Relaxed crystal structures

BaNi2Sn2 (C2/m), relaxed in r2SCAN+rVV10:
{"group": "C2/m", "cell": {"a": 11.598, "b": 4.379, "c": 4.71, "beta": 107.55}, "sites": [["Ba", "2a", 0, 0, 0], ["Ni", "4i", 0.2508, 0, 0.8406], ["Sn", "4i", 0.3394, 0, 0.3981]]}

Ba2PtSn6 (P-3m1), relaxed in r2SCAN+rVV10:
{"group": "P-3m1", "cell": {"a": 6.992, "c": 6.02}, "sites": [["Ba", "2d", "1/3", "2/3", 0.1722], ["Pt", "1a", 0, 0, 0], ["Sn", "6i", 0.1651, 0.8349, 0.6875]]}

Ba2PtSn6 (Amm2), relaxed in r2SCAN+rVV10:
{"group": "Amm2", "cell": {"a": 4.654, "b": 4.534, "c": 26.073}, "sites": [["Ba", "2b", 0.5, 0, 0.1714], ["Ba", "2b", 0.5, 0, 0.8435], ["Pt", "2a", 0, 0, 0.6184], ["Sn", "2a", 0, 0, 0.0622], ["Sn", "2a", 0, 0, 0.9524], ["Sn", "2b", 0.5, 0, 0.5639], ["Sn", "2b", 0.5, 0, 0.4541], ["Sn", "2a", 0, 0, 0.7213], ["Sn", "2a", 0, 0, 0.2864]]}

BaPtSn3 (Cmmm), relaxed in r2SCAN+rVV10:
{"group": "Cmmm", "cell": {"a": 4.682, "b": 25.111, "c": 4.721}, "sites": [["Ba", "4j", 0, 0.1667, 0.5], ["Pt", "4i", 0, 0.3901, 0], ["Sn", "4i", 0, 0.2838, 0], ["Sn", "4i", 0, 0.0567, 0], ["Sn", "4j", 0, 0.4434, 0.5]]}

Ba2PtSn6 (P-3m1), relaxed in r2SCAN:
{"group": "P-3m1", "cell": {"a": 7.091, "c": 6.046}, "sites": [["Ba", "2d", "1/3", "2/3", 0.1734], ["Pt", "1a", 0, 0, 0], ["Sn", "6i", 0.162, 0.838, 0.6879]]}

BaIr2Sn2 (P4/nmm), relaxed in r2SCAN+rVV10:
{"group": "P4/nmm", "origin": 2, "cell": {"a": 4.57, "c": 10.988}, "sites": [["Ba", "2c", 0.25, 0.25, 0.2459], ["Ir", "2a", 0.75, 0.25, 0], ["Ir", "2c", 0.25, 0.25, 0.628], ["Sn", "2b", 0.75, 0.25, 0.5], ["Sn", "2c", 0.25, 0.25, 0.8749]]}

NaBaSn (Imm2), relaxed in r2SCAN+rVV10:
{"group": "Imm2", "cell": {"a": 5.514, "b": 8.013, "c": 9.356}, "sites": [["Na", "4d", 0, 0.2171, 0], ["Ba", "2a", 0, 0, 0.366], ["Ba", "2b", 0, 0.5, 0.3091], ["Sn", "4d", 0, 0.3047, 0.6674]]}

NaBaSn (Pnma), relaxed in r2SCAN+rVV10:
{"group": "Pnma", "cell": {"a": 8.497, "b": 5.287, "c": 9.638}, "sites": [["Ba", "4c", 0.0174, 0.25, 0.6953], ["Na", "4c", 0.1538, 0.25, 0.0669], ["Sn", "4c", 0.2706, 0.25, 0.3881]]}

BaNi2Sn2 (P4/nmm), relaxed in r2SCAN+rVV10:
{"group": "P4/nmm", "origin": 2, "cell": {"a": 4.571, "c": 10.433}, "sites": [["Ba", "2c", 0.25, 0.25, 0.2438], ["Ni", "2a", 0.75, 0.25, 0], ["Ni", "2c", 0.25, 0.25, 0.6258], ["Sn", "2b", 0.75, 0.25, 0.5], ["Sn", "2c", 0.25, 0.25, 0.8857]]}

Ba3Sn4Bi (Cmcm), relaxed in r2SCAN+rVV10:
{"group": "Cmcm", "cell": {"a": 10.795, "b": 9.084, "c": 11.459}, "sites": [["Ba", "4c", 0, 0.6538, 0.25], ["Ba", "8e", 0.1967, 0, 0], ["Bi", "4c", 0, 0.0376, 0.25], ["Sn", "8f", 0, 0.3364, 0.4506], ["Sn", "8g", 0.1803, 0.2959, 0.25]]}
